Relaxed structures: amorphous Si37As28Sb5Se30

A learned potential made each cell by melting and quenching, and DFT then relaxed it at 0 K.

A cell of the glass, with its volume free (As27Sb5Se29Si36), relaxed in r2SCAN+rVV10:
97
Lattice="13.656 0 0 0 13.656 0 0 0 13.656" pbc="T T T"
As 7.987 0.562 0.025
Si 3.118 9.371 0.619
Se 8.216 5.166 0.717
As 1.371 10.98 0.702
Si 11.686 11.192 0.79
Si 9.427 10.516 0.987
As 3.557 12.794 1.059
Se 11.86 6.171 1.178
Si 9.678 6.852 1.318
As 5.111 10.562 1.384
Si 3.243 2.392 1.638
As 11.037 2.586 1.752
Se 2.681 7.458 1.755
Se 1.02 2.01 2.025
Se 3.923 4.441 2.326
Sb 6.074 8.073 2.328
Si 8.293 0.45 2.356
Si 9.06 3.806 2.357
As 4.684 0.718 2.578
As 10.628 0.45 2.932
Si 12.505 11.078 2.998
Se 7.419 2.418 3.169
Se 13.335 8.946 3.217
Si 8.715 10.626 3.211
As 9.886 7.512 3.592
As 7.144 12.418 3.574
Si 3.855 8.111 3.686
Si 9.227 5.318 4.168
As 7.794 8.694 4.233
As 3.113 10.272 4.235
Sb 0.684 3.042 4.405
Si 3.059 4.252 4.437
Se 10.654 11.019 4.41
Si 3.704 0.604 4.725
Se 7.071 5.265 5.026
Si 1.129 9.335 5.007
As 13.499 12.852 5.059
As 9.917 0.869 5.25
Si 3.14 6.474 5.271
Si 1.557 0.839 5.637
Se 10.962 4.728 5.57
Si 8 13.075 5.739
Sb 4.758 2.789 5.767
Se 4.676 12.364 5.938
As 0.983 7.199 6.109
Si 0.211 10.904 6.443
Si 11.72 13.601 6.469
Si 10.245 2.85 6.604
As 8.661 11.07 6.792
As 6.269 0.456 7.145
Se 5.44 8.691 7.169
Si 7.506 5.175 7.279
Si 4.053 6.803 7.436
Se 1.363 4.006 7.476
Se 12.099 10.006 7.639
Se 12.003 1.904 7.734
Se 8.866 6.982 7.692
Si 10.75 11.848 7.692
Si 3.283 2.765 7.944
Se 8.432 3.136 7.948
Si 3.305 12.533 7.859
As 1.959 0.802 8.046
Se 1.703 10.972 8.156
As 1.962 7.567 8.447
Si 5.505 5.358 8.65
Si 7.093 8.086 8.669
Si 8.106 11.708 8.983
Si 1.008 5.503 9.207
Sb 11.985 5.374 9.265
As 6.414 13.256 9.473
As 4.602 11.589 9.57
As 9.954 13.08 9.554
As 4.841 3.29 9.685
Se 8.053 9.663 10.039
Se 6.21 6.775 10.307
Se 11.25 7.096 11.094
Se 13.582 10.395 11.195
As 3.122 12.815 11.153
Si 1.575 4.52 11.261
Se 0.369 2.541 11.422
Si 12.107 3.759 11.381
Se 10.172 2.534 11.569
Sb 10.394 11.529 11.618
Si 3.796 4.089 11.803
Se 3.291 8.966 12.015
Si 2.001 10.889 12.043
Si 12.314 5.743 12.615
As 6.134 10.779 12.742
As 5.019 13.037 12.744
Se 0.913 6.072 12.805
Se 4.806 5.649 12.871
Se 3.582 2.066 13.05
As 11.898 13.184 13.088
Si 8.236 11.897 13.161
As 13.124 9.518 13.437
Si 10.282 1.266 13.51
Se 8.97 8.502 13.57

A cell of the glass, with its volume free (As29Sb5Se31Si38), relaxed in r2SCAN+rVV10:
103
Lattice="14.0719 0 0 0 14.0719 0 0 0 14.0719" pbc="T T T"
As 4.35 7.211 0.167
Se 11.357 13.085 0.218
Si 10.838 3.022 0.679
As 0.294 6.215 0.798
Si 0.826 11.2 0.788
As 2.385 9.487 1.167
Se 10.551 5.171 1.345
Si 4.467 3.896 1.387
Se 12.901 9.982 1.374
Sb 4.432 13.783 1.419
Se 6.755 3.696 1.691
Si 0.494 8.272 1.946
Se 5.785 10.556 1.949
As 3.185 2.005 2.02
Si 11.863 0.045 2.19
Si 1.365 4.445 2.168
As 0.068 0.731 2.266
Se 7.145 7.364 2.512
Se 10.48 1.802 2.603
Si 0.914 12.63 2.643
Se 6.667 13.949 2.725
As 3.494 5.539 2.821
Si 3.726 10.392 2.924
Si 13.172 11.276 3.384
As 3.097 12.614 3.55
Si 6.34 9.151 3.651
As 13.601 4.122 3.771
Se 11.311 12.521 3.789
Si 6.842 4.157 3.927
Se 0.101 7.71 4.131
Si 4.083 2.255 4.209
Si 0.211 1.95 4.336
Si 8.01 6.208 4.299
Se 10.288 6.758 4.352
Si 6.002 0.908 4.646
Se 4.238 8.845 4.554
As 4.618 4.519 4.785
Se 7.927 10.201 4.951
Si 13.562 9.709 5.07
Se 7.645 2.447 5.234
Si 2.207 1.919 5.538
Se 1.364 10.668 5.995
As 13.96 4.995 6.106
Se 12.831 1.274 6.216
Se 6.982 6.774 6.267
Si 10.383 7.798 6.391
As 11.707 9.779 6.558
Si 5.738 13.663 6.614
As 2.442 13.898 6.612
Si 8.213 8.669 6.658
As 4.716 11.585 6.821
Si 12.549 3.477 7.22
Sb 2.156 3.94 7.217
Se 10.389 4.211 7.275
As 4.244 1.246 7.673
Si 0.506 0.47 7.796
As 7.738 13.291 7.907
Si 11.121 6.291 8.057
Si 0.684 10.726 8.171
Si 13.088 9.106 8.37
Si 6.326 11.407 8.443
As 13.454 6.7 8.618
As 7.187 9.197 8.738
Si 0.961 2.403 9.006
Se 5.167 5.694 9.093
Se 7.243 2.657 9.151
Sb 11.214 12.276 9.173
As 13.876 12.761 9.18
Se 12.926 3.188 9.455
As 2.215 7.914 9.537
Si 6.85 0.442 9.741
As 2.41 10.41 9.749
As 4.482 0.037 9.776
Se 9.911 6.753 9.962
As 8.988 9.903 10.215
Si 5.569 3.781 10.297
As 12.351 10.038 10.45
Sb 10.383 0.569 10.616
Si 3.924 6.762 10.714
Se 5.607 11.361 10.732
Si 4.098 2.019 10.935
Se 1.754 1.913 11.091
As 13.353 6.387 11.135
Si 11.552 7.84 11.202
Si 0.594 10.209 11.325
Si 7.743 11.541 11.453
Si 1.046 7.943 11.655
As 8.072 13.883 11.739
As 2.666 5.063 11.856
Se 4.925 8.291 12.125
Si 8.581 8.661 12.307
As 6.522 4.289 12.416
Sb 12.604 0.472 12.513
Se 0.84 12.015 12.743
Se 5.13 1.799 12.906
As 9.894 5.333 13.049
As 7.671 6.529 13.045
Se 9.255 2.892 13.136
Se 10.717 8.259 13.251
Si 4.495 4.943 13.385
Si 2.104 6.786 13.423
Se 7.993 10.543 13.505
Se 12.869 2.759 13.731

A cell of the glass, with its volume free (As27Sb5Se29Si36), relaxed in r2SCAN+rVV10:
97
Lattice="13.6762 0 0 0 13.6762 0 0 0 13.6762" pbc="T T T"
Se 2.159 6.575 0.008
As 12.887 5.058 0.057
Si 11.348 10.06 0.265
Si 3.125 11.612 0.297
Si 7.161 13.077 0.502
Se 9.074 5.119 0.592
As 6.892 7.863 0.832
Si 9.255 7.415 0.902
As 3.829 9.442 1.002
Si 2.748 4.669 1.147
Si 9.462 13.061 1.092
Sb 0.691 11.702 1.247
Si 5.075 4.602 1.419
Si 4.235 13.395 1.358
As 12.854 1.166 1.521
As 10.394 1.516 1.669
Sb 12.818 3.742 2.397
Si 6.3 6.284 2.525
Si 2.08 9.88 2.525
Se 6.03 12.593 2.535
Si 10.84 10.117 2.582
Se 0.917 7.908 2.724
As 2.409 0.467 2.758
Sb 5.862 9.515 2.777
As 5.181 2.708 2.863
Se 9.223 11.7 2.948
As 1.647 4.49 3.22
As 9.676 8.144 3.197
As 8.13 5.271 3.746
Se 8.066 1.442 3.844
Si 2.997 2.6 3.887
As 4.594 7.276 3.871
As 11.443 6.842 4.344
Si 6.895 3.321 4.403
Sb 12.54 10.825 4.411
Si 13.296 8.368 4.516
Se 2.873 10.518 4.603
Si 2.864 12.831 4.67
Se 11.431 0.638 5.568
Si 9.172 1.081 5.765
Se 4.834 13.29 5.756
Si 7.408 5.818 5.925
Si 5.628 7.327 5.998
As 1.263 0.022 6.206
As 3.399 3.081 6.246
Se 0.875 7.817 6.381
Si 10.947 7.865 6.414
As 10.803 10.255 6.557
Se 8.07 12.978 6.653
As 6.794 3.658 6.788
As 6.441 9.475 6.805
Si 3.353 0.837 7.05
As 9.204 3.038 7.054
Se 9.09 6.762 7.448
Se 4.165 6.37 7.501
Se 12.468 4.785 7.614
Si 12.772 7.063 7.576
As 1.263 11.662 7.583
Si 11.53 13.387 7.698
Si 12.581 11.29 7.817
Se 4.627 9.968 8.279
Si 7.865 8.555 8.532
Si 9.344 13.378 8.486
Sb 1.722 3.017 8.683
Se 12.731 0.93 9.242
Se 9.018 1.874 9.231
Si 4.628 7.86 9.154
Si 3.843 0.757 9.411
As 9.764 9.747 9.362
Si 0.525 12.815 9.531
As 4.216 3.083 9.669
Se 5.818 13.293 9.676
Se 12.814 7.639 9.764
Si 12.439 5.37 9.859
Se 12.851 11.028 10.12
Se 8.777 11.812 10.062
Se 6.672 7.52 10.183
Si 0.761 4.51 10.644
Se 2.923 7.9 10.65
Se 10.396 4.9 10.733
As 2.164 0.008 11.034
Si 2.517 5.804 11.549
As 3.246 11.527 11.595
Si 5.312 12.659 11.827
Si 3.851 3.892 11.864
Se 8.692 1.171 12.086
Si 0.323 3.255 12.571
As 12.793 1.206 12.688
As 10.496 8.223 12.761
Se 6.834 11.235 12.79
Se 5.844 4.411 12.9
Si 10.512 2.011 13.036
Si 10.773 4.321 12.951
Se 10.633 12.066 13.075
As 5.447 0.868 13.323
Se 13.535 9.804 13.346
As 2.482 2.726 13.466

A cell of the glass, with its volume free (As29Sb5Se31Si38), relaxed in r2SCAN+rVV10:
103
Lattice="13.9781 0 0 0 13.9781 0 0 0 13.9781" pbc="T T T"
Si 10.106 1.811 0.116
Si 5.245 9.126 0.152
As 13.387 2.674 0.315
Se 9.747 8.281 0.346
Se 3.417 10.591 0.298
As 6.407 13.216 0.613
As 12.376 13.396 0.705
As 9.886 13.564 0.675
Se 2.563 0.307 0.928
Si 2.847 2.603 0.979
Si 11.184 9.82 0.96
Se 13.355 8.931 1.286
As 11.332 3.32 1.541
Si 4.71 0.365 1.846
Se 4.942 2.652 1.879
Si 0.97 3.491 1.976
Se 1.145 5.776 1.978
Se 5.032 6.149 2.345
Si 5.983 9.398 2.335
Si 6.415 11.735 2.53
Sb 9.31 6.533 2.878
Si 12.239 12.534 2.935
Si 9.39 0.012 2.963
As 3.967 8.208 3.03
As 10.745 10.707 3.181
As 8.054 8.866 3.363
Si 8.623 11.882 3.417
Se 7.861 1.624 3.607
Si 11.877 2.36 3.655
Se 0.339 11.867 3.687
As 4.903 13.057 3.895
Si 0.191 2.83 4.059
Se 11.488 7.234 4.325
As 11.259 0.183 4.364
Si 6.765 0.091 5.012
Se 7.717 5.757 5.02
Se 10.659 3.686 5.147
As 1.141 0.944 5.213
Si 7.032 7.906 5.229
Se 0.354 4.726 5.349
Si 4.691 8.191 5.269
Se 4.713 2.938 5.522
Si 12.126 5.431 5.573
As 1.293 9.014 5.708
Se 8.176 12.343 5.666
As 3.507 10.215 5.838
Si 0.073 11.036 5.836
Se 11.879 10.59 6.416
Si 2.864 1.964 6.509
As 13.156 1.67 6.645
Se 3.781 6.637 6.7
Si 5.999 1.481 6.816
Se 7.892 9.024 7.069
As 1.259 12.319 7.563
Se 11.876 0.002 7.8
As 4.072 0.356 7.889
As 6.638 5.282 7.894
Si 12.562 6.017 7.898
As 8.1 1.821 7.977
Si 0.718 8.899 8.013
Sb 5.619 12.107 7.974
Sb 9.063 4.376 8.245
Si 3.908 10.079 8.194
As 2.335 3.359 8.386
Se 11.07 7.703 8.44
Si 12.473 9.554 8.423
As 0.828 6.631 8.548
Si 6.928 7.566 8.515
Si 4.612 7.83 8.532
Si 0.129 2.494 8.626
Si 13.523 13.026 9.054
As 12.3 3.977 9.241
As 1.881 10.577 9.253
As 2.919 1.466 9.913
Si 5.89 5.13 10.129
Si 7.229 1.693 10.153
As 0.486 0.85 10.318
Se 3.997 6.486 10.329
Si 12.593 11.164 10.276
Se 7.998 8.073 10.46
Sb 6.659 13.089 10.574
Si 0.119 6.696 10.81
Se 5.432 3.002 10.879
As 9.503 4.761 10.876
As 13.945 4.35 11.04
Si 7.587 6.014 11.404
Se 10.659 11.738 11.414
Si 8.879 2.607 11.602
Se 12.191 7.748 11.631
Se 4.264 13.178 11.589
Se 10.962 1.688 11.954
As 0.038 10.998 12.233
As 1.683 7.499 12.476
Se 6.464 10.207 12.531
Se 2.625 3.829 12.991
Si 13.726 8.778 13.016
As 12.847 4.799 13.167
Si 5.04 11.846 13.27
Si 11.944 11.436 13.351
Se 7.303 6.149 13.641
Se 7.999 2.624 13.704
Si 1.075 5.521 13.694
Sb 4.739 6.575 13.767

A cell of the glass, with its volume free (As27Sb5Se29Si36), relaxed in r2SCAN+rVV10:
97
Lattice="13.6537 0 0 0 13.6537 0 0 0 13.6537" pbc="T T T"
Se 8.598 13.561 0.279
Si 6.946 1.511 0.5
Si 2.445 4.873 0.467
Si 4.273 8.526 0.56
As 3.108 0.467 0.839
As 2.063 7.441 0.808
Se 13.475 12.835 0.911
Si 7.936 3.628 1.044
Si 12.011 9.158 1.197
Se 10.176 3.54 1.482
As 10.24 7.579 1.678
Si 3.829 10.509 1.714
Se 13.213 5.534 1.759
Si 7.163 9.601 1.848
As 6.031 7.475 1.899
Se 10.812 11.011 1.924
Si 4.821 3.36 1.958
As 5.231 0.993 2.101
Si 0.449 8.843 2.337
Si 1.609 13.051 2.365
As 2.487 3.592 2.481
Si 9.305 9.473 2.835
Si 1.844 10.725 2.918
As 6.769 4.466 2.987
As 5.681 11.035 3.095
Si 11.721 6.57 3.19
Si 9.992 3.02 3.704
As 3.011 5.72 3.655
Se 11.228 1.089 3.841
Si 0.641 5.776 3.879
Se 7.796 2.576 4.209
Sb 5.087 8.625 4.187
Se 1.514 0.649 4.282
As 13.352 7.903 4.403
Si 11.183 4.86 4.703
As 8.359 12.405 4.823
As 13.367 3.924 5.081
Si 8.855 10.046 5.119
As 12.289 11.707 5.123
Se 2.225 10.536 5.177
Se 4.463 2.622 5.378
Si 10.516 13.267 5.46
Si 3.18 4.596 5.754
As 7.183 8.435 5.855
Si 1.984 12.728 5.889
Se 9.76 6.073 6.078
Sb 11.074 9.849 6.538
As 5.17 11.503 6.463
Si 1.12 5.113 6.599
Si 13.604 12.574 6.928
Si 7.271 12.511 6.952
As 4.646 5.771 7.211
Si 4.787 1.465 7.308
As 3.301 7.862 7.38
As 3.637 13.04 7.637
Se 7.03 1.012 7.686
As 13.07 1.009 7.916
Sb 10.493 0.331 7.976
Si 10.916 6.245 8.016
Se 12.904 7.391 7.998
Sb 5.65 9.32 7.991
As 8.289 11.077 8.523
As 1.18 3.949 8.654
As 10.667 11.408 8.696
Se 0.288 11.279 8.824
Se 11.287 4.166 8.875
Si 3.471 4.541 8.886
Se 4.481 2.55 9.309
Si 0.48 6.06 9.42
Se 9.458 7.203 9.494
Si 2.457 7.334 9.58
Si 13.551 13.319 9.826
Si 10.12 5.251 10.533
Si 7.66 11.903 10.613
Se 3.821 5.87 10.742
Sb 5.126 11.187 10.776
As 8.164 3.933 10.928
Se 1.991 9.093 10.971
Se 1.647 0.4 11.135
Se 9.639 2.069 11.246
Se 11.948 13.237 11.479
Si 8.053 0.424 11.719
Si 13.517 5.865 11.665
Se 6.129 1.679 12.004
Se 8.823 10.477 12.012
As 5.51 8.715 12.094
As 1.227 3.946 12.275
Se 11.361 5.651 12.417
Si 0.709 7.915 12.49
Si 13.644 0.56 12.718
Se 12.629 9.422 12.661
Se 7.89 5.194 13.021
As 5.686 12.253 13.171
Si 6.921 10.21 13.289
Se 13.277 2.646 13.546
As 3.303 11.848 13.52
Se 4.644 4.52 13.575

A cell of the glass, with its volume free (As29Sb5Se31Si38), relaxed in r2SCAN+rVV10:
103
Lattice="14.2683 0 0 0 14.2683 0 0 0 14.2683" pbc="T T T"
Se 12.719 10.686 0.308
Se 7.005 12.139 0.368
Sb 6.897 0.54 0.634
Si 10.841 9.416 0.569
Si 3.375 13.024 0.691
Se 9.448 0.876 0.774
Se 1.303 5.368 0.833
Se 1.425 11.861 0.796
Si 11.289 7.147 0.902
Se 3.06 8.575 1.011
As 8.99 6.895 1.401
Si 5.133 11.784 1.623
Se 3.315 0.795 1.776
As 8.319 4.569 1.812
Si 2.767 6.6 2.077
Se 4.739 5.417 2.211
Se 12.282 13.639 2.31
Si 12.082 11.384 2.371
As 10.47 3.634 2.51
Si 4.438 9.694 2.459
Se 9.998 10.401 2.462
Si 0.136 5.587 2.797
As 12.497 6.991 2.935
Se 6.468 8.746 2.976
Si 7.405 1.057 3.207
Se 14.164 3.495 3.743
Si 5.575 12.602 3.738
Si 5.921 6.659 3.754
Si 4.122 0.181 3.864
Se 13.509 10.552 3.935
As 7.871 13.098 3.941
Si 11.164 5.357 4.025
Se 1.632 6.838 4.036
Si 9.305 2.228 4.058
Si 7.81 5.275 4.054
Se 3.123 10.166 4.324
As 3.713 3.356 4.411
As 12.968 14.246 4.531
Si 5.696 1.931 4.626
Se 9.475 6.573 4.993
Si 10.916 1.002 5.281
As 2.175 14.023 5.271
Si 12.731 4.257 5.385
Si 4.756 11.31 5.482
Si 12.903 11.994 5.59
Se 4.805 7.041 5.724
Sb 7.721 3.377 5.836
Si 3.945 4.988 6.124
As 2.963 1.867 6.33
As 7.601 13.512 6.364
Se 11.872 2.612 6.67
Si 3.797 13.022 6.723
As 5.243 0.716 6.829
Se 9.513 10.18 6.799
Se 5.992 9.982 6.862
Si 11 11.889 6.94
Si 9.861 13.928 6.883
As 1.745 5.224 7.219
As 13.591 5.634 7.157
As 13.335 9.076 7.229
As 0.043 11.361 7.477
Si 7.7 11.428 7.499
As 4.773 4.084 8.174
Si 2.546 3.211 8.258
As 2.279 7.111 8.669
As 10.055 0.862 8.888
As 12.351 12.023 8.914
As 12.494 0.266 8.983
Si 3.583 12.951 9.068
Si 4.24 6.027 9.501
Se 6.041 7.454 9.476
Si 13.188 8.332 9.454
Sb 5.69 0.251 9.553
Sb 13.154 4.318 9.582
As 1.515 13.966 9.574
Se 11.014 7.513 9.769
As 7.393 11.963 9.77
Se 3.642 10.833 9.913
Si 2.197 1.904 10.176
Si 9.1 13.514 10.363
Sb 0.516 6.442 10.576
Se 4.268 2.072 11.055
As 13.092 9.886 11.278
Si 12.327 0.343 11.375
As 0.555 2.873 11.538
Si 6.177 6.699 11.634
Se 7.845 0.729 11.722
Se 4.213 5.531 11.742
Si 11.457 8.203 11.901
Si 1.578 13.451 11.894
Se 8.199 5.654 11.961
Se 11.254 2.295 12.074
As 10.759 12.912 12.059
As 4.022 11.067 12.327
Se 0.829 9.198 12.411
As 3.904 13.529 12.69
Si 9.832 0.672 12.83
As 14.238 0.74 12.76
As 9.584 9.35 12.814
Si 1.698 11.274 12.81
Se 12.145 6.369 13.178
Se 6.205 8.163 13.366
Si 8.366 7.39 13.455
